Relaxed structures: Cc Cu2SnS3(010) on Pm-3m Na3OCl(110)

2 cells of Cu2SnS3(010) on 3 of Na3OCl(110), with [101] along [1-11]; the film is strained by +0.6% and +0.2% in the plane and −0.3% along its normal. The learned potential PET-MAD placed the film on the substrate, for up to three pairs of terminations. DFT then relaxed up to 6 Å on each side of the interface, with the rest of the substrate held and the rest of the film rigid, and the same atoms of each slab alone.

The interface (18 Cl, 32 Cu, 54 Na, 18 O, 48 S and 16 Sn atoms), relaxed in r2SCAN+rVV10:
186
Lattice="4.4327 6.2688 0 -8.8654 6.2688 0 0 0 56" pbc="T T F"
Na -2.212 1.95 7.616
Na -6.645 8.219 7.616
Na -2.212 8.219 7.616
Na -4.428 5.987 8.462
Na 0.005 5.987 8.462
Na -4.428 12.255 8.462
O -6.646 6.33 8.632
O -2.213 6.33 8.632
O 2.22 6.33 8.632
Cl -4.43 3.15 8.658
Cl 0.003 3.15 8.658
Cl -4.429 9.419 8.658
Na -2.213 4.523 9.983
Na 2.22 4.523 9.983
Na -2.213 10.792 9.983
Na -6.651 7.558 10.466
Na -2.218 7.558 10.466
Na 2.214 7.558 10.466
O -2.215 3.117 11.741
Na -4.43 3.158 11.746
Na 0.003 3.158 11.746
O -6.647 9.385 11.741
Na -4.43 9.427 11.746
O -2.215 9.385 11.741
Cl -4.435 6.247 11.839
Cl -0.003 6.247 11.839
Cl -4.435 12.516 11.839
Na -2.216 1.567 13.338
Na -6.649 4.702 13.338
Na -2.216 4.702 13.338
Na 2.216 4.702 13.338
Na -6.649 7.836 13.338
Na -2.216 7.836 13.338
Na 0 0 14.906
Cl -4.433 3.134 14.906
Cl 0 3.134 14.906
O -6.649 6.269 14.906
Na -4.433 6.269 14.906
O -2.216 6.269 14.906
Na 0 6.269 14.906
O 2.216 6.269 14.906
Cl -4.433 9.403 14.906
Na -2.216 1.567 16.473
Na -6.649 4.702 16.473
Na -2.216 4.702 16.473
Na 2.216 4.702 16.473
Na -6.649 7.836 16.473
Na -2.216 7.836 16.473
Cl 0 0 18.04
Na -4.433 3.134 18.04
O -2.216 3.134 18.04
Na 0 3.134 18.04
O 2.216 3.134 18.04
Cl -4.433 6.269 18.04
Cl 0 6.269 18.04
Na -4.433 9.403 18.04
O -2.216 9.403 18.04
Na -2.216 1.567 19.607
Na -6.649 4.702 19.607
Na -2.216 4.702 19.607
Na 2.216 4.702 19.607
Na -6.649 7.836 19.607
Na -2.216 7.836 19.607
Na -0.007 6.404 21.131
Cl -4.386 9.39 21.109
Cl -0.171 3.117 21.222
Na -4.421 6.223 21.199
O -6.632 6.277 21.152
O -2.208 6.261 21.172
O 2.192 6.26 21.18
Na -4.438 12.49 21.172
Cl -4.376 3.101 21.333
Na 1.827 4.582 22.589
Na -2.261 7.953 22.565
Na -6.581 4.708 22.716
Na -2.054 4.81 22.895
Na -6.667 7.725 22.9
Na 2.358 7.613 22.991
Cl -4.339 12.445 23.938
Cl -4.431 5.947 24.08
Cl -0.036 6.375 24.069
Na -4.532 9.65 24.052
O 2.142 3.254 24.279
O -2.314 9.36 24.274
Na -0.036 9.197 24.411
Na 0.249 2.362 25.104
O -2.096 2.776 25.186
Na -2.431 7.469 25.446
Na 1.871 5.022 25.613
Na -6.536 4.695 25.805
Sn -2.572 3.161 27.047
Sn -4.805 9.082 27.248
S -0.467 8.658 27.263
S -4.846 11.587 27.327
S -2.592 5.57 27.365
S -7.188 8.496 27.487
Cu -0.641 6.515 27.88
Cu -7.473 6.375 28.019
S -1.485 2.253 29.113
S -5.789 5.341 29.123
S 0.867 5.408 29.105
Cu 0.598 3.156 29.224
Cu 3.027 6.246 29.151
Cu -1.548 9.318 29.167
Cu -3.672 6.25 29.255
S -3.662 8.516 29.392
Cu -2.496 3.05 31.004
Sn -0.462 6.142 30.984
Sn -7.088 6.153 30.986
S -0.293 8.64 31.04
S -6.984 8.669 31.036
S -2.722 5.323 31.128
Cu -4.783 9.411 31.145
S -4.95 11.674 31.09
S -1.615 2.248 33.019
Cu -3.657 6.23 32.978
Cu 2.992 6.23 32.978
S -3.831 8.517 33.019
Sn 0.669 3 33.117
S -5.86 5.504 33.081
S 0.789 5.504 33.081
Sn -1.548 9.268 33.117
S -2.536 5.371 34.782
S -4.753 11.64 34.782
Cu -2.635 3.087 34.889
Cu -7.069 6.222 34.924
Cu -0.42 6.222 34.924
Cu -4.851 9.355 34.889
S -6.966 8.505 35.033
S -0.316 8.505 35.033
S -1.427 2.369 36.733
Sn -3.766 6.135 36.699
Sn 2.883 6.135 36.699
S -3.644 8.638 36.733
Cu 0.771 3.095 36.831
S -6.048 5.381 36.792
S 0.601 5.381 36.792
Cu -1.445 9.363 36.831
Cu -6.981 6.23 38.692
Cu -0.332 6.23 38.692
S -7.155 8.517 38.733
S -0.506 8.517 38.733
Sn -2.656 3 38.831
S -2.535 5.504 38.795
Sn -4.872 9.268 38.831
S -4.752 11.773 38.795
S -5.861 5.371 40.496
S 0.788 5.371 40.496
Cu 0.69 3.087 40.603
Cu -3.745 6.222 40.638
Cu 2.904 6.222 40.638
Cu -1.526 9.355 40.603
S -1.425 2.236 40.747
S -3.641 8.505 40.747
Sn -7.091 6.135 42.413
Sn -0.442 6.135 42.413
S -6.968 8.638 42.447
S -0.319 8.638 42.447
Cu -2.553 3.095 42.545
S -2.724 5.381 42.506
Cu -4.77 9.363 42.545
S -4.94 11.65 42.506
S -1.61 2.247 44.433
Cu -3.649 6.223 44.449
Cu 3 6.223 44.449
S -3.827 8.516 44.433
Sn 0.681 2.983 44.545
S -5.859 5.494 44.497
S 0.79 5.494 44.497
Sn -1.535 9.252 44.545
S -2.486 5.318 46.222
S -4.703 11.587 46.222
Cu -2.499 2.982 46.428
Cu -7.01 6.192 46.417
Cu -0.361 6.192 46.417
S -6.926 8.501 46.448
S -0.277 8.501 46.448
Cu -4.715 9.251 46.428
Cu 0.423 3.333 47.68
Sn -3.984 6.475 47.688
Sn 2.665 6.475 47.688
Cu -1.794 9.602 47.68
S -6.013 5.438 48.343
S 0.636 5.438 48.343
S -1.47 2.441 48.413
S -3.686 8.71 48.413

The strained slab of Cc Cu2SnS3(010) alone (32 Cu, 48 S and 16 Sn atoms), relaxed in r2SCAN+rVV10:
96
Lattice="4.4327 6.2688 0 -8.8654 6.2688 0 0 0 34.56" pbc="T T F"
S -2.601 5.616 6.621
S -4.811 11.892 6.614
S -7.159 8.575 6.672
S -0.515 8.569 6.673
Sn -2.935 3.377 7.344
Cu -7.345 6.479 7.324
Cu -0.701 6.472 7.325
Sn -5.153 9.659 7.35
Cu 0.728 3.098 8.58
S -5.829 5.403 8.58
S 0.819 5.399 8.58
Cu -3.651 6.181 8.576
Cu 3.001 6.169 8.571
Cu -1.483 9.373 8.581
S -1.4 2.228 8.785
S -3.614 8.505 8.783
Sn -7.099 6.148 10.482
Sn -0.449 6.148 10.482
S -6.976 8.653 10.519
S -0.326 8.653 10.521
Cu -2.546 3.118 10.567
S -2.741 5.411 10.573
Cu -4.764 9.384 10.567
S -4.958 11.678 10.573
S -1.624 2.279 12.512
Cu -3.666 6.261 12.471
Cu 2.983 6.261 12.471
S -3.84 8.548 12.512
Sn 0.66 3.031 12.61
S -5.869 5.535 12.574
S 0.781 5.535 12.574
Sn -1.556 9.3 12.61
S -2.545 5.402 14.275
S -4.761 11.671 14.275
Cu -2.643 3.118 14.382
Cu -7.078 6.253 14.417
Cu -0.429 6.253 14.417
Cu -4.86 9.387 14.382
S -6.974 8.536 14.526
S -0.325 8.536 14.526
S -1.436 2.4 16.226
Sn -3.775 6.166 16.192
Sn 2.874 6.166 16.192
S -3.653 8.669 16.226
Cu 0.762 3.126 16.324
S -6.057 5.412 16.285
S 0.592 5.412 16.285
Cu -1.454 9.395 16.324
Cu -6.99 6.261 18.186
Cu -0.341 6.261 18.186
S -7.164 8.548 18.227
S -0.515 8.548 18.227
Sn -2.665 3.031 18.324
S -2.544 5.535 18.288
Sn -4.881 9.3 18.324
S -4.76 11.804 18.288
S -5.87 5.402 19.989
S 0.78 5.402 19.989
Cu 0.681 3.118 20.096
Cu -3.754 6.253 20.131
Cu 2.895 6.253 20.131
Cu -1.535 9.387 20.096
S -1.434 2.267 20.24
S -3.65 8.536 20.24
Sn -7.1 6.166 21.906
Sn -0.451 6.166 21.906
S -6.977 8.669 21.94
S -0.328 8.669 21.94
Cu -2.562 3.126 22.038
S -2.733 5.412 22
Cu -4.779 9.395 22.038
S -4.949 11.681 22
S -1.619 2.278 23.926
Cu -3.658 6.254 23.942
Cu 2.991 6.254 23.942
S -3.836 8.547 23.926
Sn 0.672 3.014 24.038
S -5.868 5.525 23.99
S 0.781 5.525 23.99
Sn -1.544 9.283 24.038
S -2.495 5.349 25.715
S -4.711 11.618 25.715
Cu -2.508 3.013 25.921
Cu -7.019 6.223 25.91
Cu -0.37 6.223 25.91
S -6.935 8.532 25.942
S -0.286 8.532 25.942
Cu -4.724 9.282 25.921
Cu 0.414 3.364 27.174
Sn -3.993 6.506 27.182
Sn 2.656 6.506 27.182
Cu -1.803 9.633 27.174
S -6.022 5.469 27.836
S 0.627 5.469 27.836
S -1.479 2.472 27.906
S -3.695 8.741 27.906

The interface (18 Cl, 32 Cu, 54 Na, 18 O, 48 S and 16 Sn atoms), relaxed in r2SCAN+rVV10:
186
Lattice="4.4327 6.2688 0 -8.8654 6.2688 0 0 0 56" pbc="T T F"
Na -2.212 1.95 6.99
Na -6.645 8.219 6.99
Na -2.212 8.219 6.99
Na -4.428 5.987 7.836
Na 0.005 5.987 7.836
Na -4.428 12.255 7.836
Cl -4.43 3.15 8.031
Cl 0.003 3.15 8.031
O -6.646 6.33 8.006
O -2.213 6.33 8.006
O 2.22 6.33 8.006
Cl -4.429 9.419 8.031
Na -2.213 4.523 9.356
Na 2.22 4.523 9.356
Na -2.213 10.792 9.356
Na -6.651 7.558 9.84
Na -2.218 7.558 9.84
Na 2.214 7.558 9.84
O -2.215 3.117 11.115
Na -4.43 3.158 11.12
Na 0.003 3.158 11.12
O -6.647 9.385 11.115
Na -4.43 9.427 11.12
O -2.215 9.385 11.115
Cl -4.435 6.247 11.212
Cl -0.003 6.247 11.212
Cl -4.435 12.516 11.212
Na -2.216 1.567 12.712
Na -6.649 4.702 12.712
Na -2.216 4.702 12.712
Na 2.216 4.702 12.712
Na -6.649 7.836 12.712
Na -2.216 7.836 12.712
Na 0 0 14.279
Cl -4.433 3.134 14.279
Cl 0 3.134 14.279
O -6.649 6.269 14.279
Na -4.433 6.269 14.279
O -2.216 6.269 14.279
Na 0 6.269 14.279
O 2.216 6.269 14.279
Cl -4.433 9.403 14.279
Na -2.216 1.567 15.846
Na -6.649 4.702 15.846
Na -2.216 4.702 15.846
Na 2.216 4.702 15.846
Na -6.649 7.836 15.846
Na -2.216 7.836 15.846
Cl 0 0 17.413
Na -4.433 3.134 17.413
O -2.216 3.134 17.413
Na 0 3.134 17.413
O 2.216 3.134 17.413
Cl -4.433 6.269 17.413
Cl 0 6.269 17.413
Na -4.433 9.403 17.413
O -2.216 9.403 17.413
Na -2.216 1.567 18.98
Na -6.649 4.702 18.98
Na -2.216 4.702 18.98
Na 2.216 4.702 18.98
Na -6.649 7.836 18.98
Na -2.216 7.836 18.98
Cl -4.504 9.349 20.436
Na -0.013 6.131 20.492
O -6.646 6.246 20.542
Na -4.41 6.305 20.546
O 2.198 6.271 20.535
Na -0.016 0.157 20.567
Cl 0.012 3.042 20.59
Cl -4.373 3.096 20.58
O -2.211 6.254 20.603
Na -2.352 10.711 21.82
Na 2.424 4.588 21.951
Na -2.397 4.58 22.127
Na -6.451 7.574 22.253
Na 1.876 7.605 22.337
Na -2.015 7.702 22.425
Cl 0.087 5.558 23.25
Na -0.17 2.812 23.475
Cl 4.166 6.232 23.465
Cl -4.245 6.163 23.63
O -6.345 9.399 23.602
O -2.245 9.671 23.673
O -2.344 3.036 24.033
Na -4.61 3.298 24.23
Na -4.164 8.927 24.153
Na -6.853 5.316 24.815
S -6.905 8.67 24.997
Na -1.899 5.016 25.237
Na 2.042 5.26 25.164
Cu -2.289 2.076 25.588
S -0.531 7.334 25.85
Cu -5.586 8.033 26.527
Sn 0.627 1.634 27.365
S 2.587 7.36 27.485
S 0.341 4.21 27.645
Sn -1.785 8.082 27.627
S -1.899 10.576 27.651
S -4.091 7.222 27.81
Cu 2.253 5.296 28.241
Cu -4.355 5.095 28.336
Cu 1.526 7.906 29.468
Cu -5.26 8.048 29.624
S -5.383 10.345 29.633
S -3.097 3.956 29.705
Sn -0.831 4.823 29.702
S -0.724 7.349 29.757
S -7.432 7.368 29.778
Sn -3.116 11.185 29.791
S -4.077 7.205 31.422
S 2.567 7.2 31.401
Cu -4.194 4.92 31.518
Cu 2.456 4.92 31.518
Cu 0.237 1.787 31.554
Cu -1.979 8.056 31.554
S 0.341 4.07 31.663
S -1.875 10.339 31.663
Sn -5.325 7.969 33.329
Sn 1.324 7.969 33.329
S -2.986 4.203 33.363
S -7.607 7.215 33.422
S -0.958 7.215 33.422
S -5.203 10.472 33.363
Cu -0.788 4.928 33.461
Cu -3.004 11.197 33.461
Cu 0.325 1.795 35.322
Cu -1.891 8.064 35.322
S 0.151 4.082 35.363
S -4.094 7.338 35.424
S 2.555 7.338 35.424
S -2.065 10.351 35.363
Sn -4.215 4.833 35.461
Sn 2.434 4.833 35.461
S -7.42 7.205 37.126
S -0.771 7.205 37.126
Cu -0.869 4.92 37.233
Cu -3.085 11.189 37.233
Cu -5.304 8.056 37.268
Cu 1.345 8.056 37.268
S -2.984 4.07 37.377
S -5.2 10.339 37.377
Sn 0.216 1.7 39.043
Sn -2.001 7.969 39.043
S 0.338 4.203 39.077
S -4.283 7.215 39.136
S 2.366 7.215 39.136
S -1.878 10.472 39.077
Cu -4.112 4.928 39.175
Cu 2.537 4.928 39.175
Cu -5.216 8.064 41.036
Cu 1.433 8.064 41.036
S -3.174 4.082 41.077
S -7.419 7.338 41.139
S -0.77 7.338 41.139
S -5.39 10.351 41.077
Sn -0.89 4.833 41.175
Sn -3.107 11.102 41.175
S -4.095 7.205 42.84
S 2.554 7.205 42.84
Cu -4.194 4.92 42.947
Cu 2.456 4.92 42.947
Cu 0.237 1.787 42.982
Cu -1.979 8.056 42.982
S 0.341 4.07 43.091
S -1.875 10.339 43.091
S -3.039 4.216 44.828
S -7.567 7.136 44.79
S -0.918 7.136 44.79
Sn -5.308 7.976 44.772
Sn 1.341 7.976 44.772
S -5.255 10.485 44.828
Cu -0.84 4.85 44.878
Cu -3.056 11.118 44.878
Cu 0.019 1.913 46.225
Cu -2.197 8.181 46.225
S 0.27 4.062 46.729
S -1.946 10.331 46.729
S -4.173 7.417 46.886
S 2.477 7.417 46.886
Sn -4.111 4.934 47.034
Sn 2.538 4.934 47.034
Cu -1.265 4.477 48.124
Cu -3.481 10.745 48.124
S -3.125 4.467 49.103
S -5.341 10.736 49.103

The strained slab of Cc Cu2SnS3(010) alone (32 Cu, 48 S and 16 Sn atoms), relaxed in r2SCAN+rVV10:
96
Lattice="4.4327 6.2688 0 -8.8654 6.2688 0 0 0 38.4" pbc="T T F"
S -7.558 7.568 7.337
S -0.909 7.568 7.338
Cu -5.716 7.571 8.348
Cu 0.934 7.57 8.348
Sn 0.34 1.779 9.414
Sn -1.877 8.048 9.414
S 0.274 4.269 9.574
S -1.943 10.538 9.574
S -4.152 7.188 9.723
S 2.497 7.188 9.723
Cu -4.403 5.051 10.242
Cu 2.246 5.051 10.242
S -7.48 7.339 11.623
S -0.83 7.339 11.623
Cu -5.278 7.946 11.574
Cu 1.371 7.946 11.574
S -3.149 3.965 11.66
Sn -0.892 4.828 11.677
S -5.366 10.234 11.66
Sn -3.109 11.097 11.678
S -4.095 7.176 13.378
S 2.554 7.176 13.377
Cu 0.221 1.776 13.496
Cu -4.209 4.91 13.461
Cu 2.44 4.91 13.461
Cu -1.995 8.045 13.496
S 0.325 4.06 13.605
S -1.891 10.329 13.605
S -3.002 4.192 15.306
Sn -5.341 7.958 15.271
Sn 1.308 7.959 15.271
S -5.219 10.461 15.306
Cu -0.804 4.918 15.404
S -7.623 7.205 15.365
S -0.974 7.205 15.365
Cu -3.02 11.187 15.404
Cu 0.309 1.785 17.265
S 0.135 4.072 17.306
Cu -1.907 8.053 17.265
S -2.081 10.341 17.306
Sn -4.231 4.823 17.404
Sn 2.418 4.823 17.404
S -4.11 7.327 17.367
S 2.539 7.327 17.367
S -7.436 7.194 19.069
S -0.786 7.194 19.069
Cu -0.885 4.91 19.175
Cu -5.32 8.045 19.211
Cu 1.329 8.045 19.211
Cu -3.101 11.179 19.175
S -2.999 4.06 19.32
S -5.216 10.329 19.32
Sn 0.2 1.69 20.986
S 0.322 4.192 21.02
Sn -2.017 7.958 20.986
S -1.894 10.461 21.02
Cu -4.128 4.918 21.118
Cu 2.521 4.918 21.118
S -4.299 7.205 21.079
S 2.35 7.205 21.079
S -3.19 4.072 23.02
Cu -5.232 8.053 22.979
Cu 1.417 8.053 22.979
S -5.406 10.341 23.02
Sn -0.906 4.823 23.118
S -7.434 7.327 23.081
S -0.785 7.327 23.081
Sn -3.123 11.092 23.118
S -4.111 7.194 24.783
S 2.538 7.194 24.783
Cu 0.221 1.776 24.925
Cu -4.209 4.91 24.89
Cu 2.44 4.91 24.89
Cu -1.995 8.045 24.925
S 0.325 4.06 25.034
S -1.891 10.329 25.034
S -7.583 7.125 26.733
S -0.934 7.125 26.733
Sn -5.324 7.966 26.715
Sn 1.325 7.966 26.715
S -3.055 4.206 26.771
Cu -0.856 4.839 26.821
S -5.271 10.475 26.771
Cu -3.072 11.108 26.821
Cu 0.003 1.902 28.167
Cu -2.213 8.171 28.167
S 0.254 4.052 28.672
S -1.962 10.321 28.672
S -4.188 7.407 28.829
S 2.461 7.407 28.829
Sn -4.127 4.923 28.977
Sn 2.522 4.923 28.977
Cu -1.281 4.466 30.067
Cu -3.497 10.735 30.067
S -3.141 4.457 31.046
S -5.357 10.726 31.046
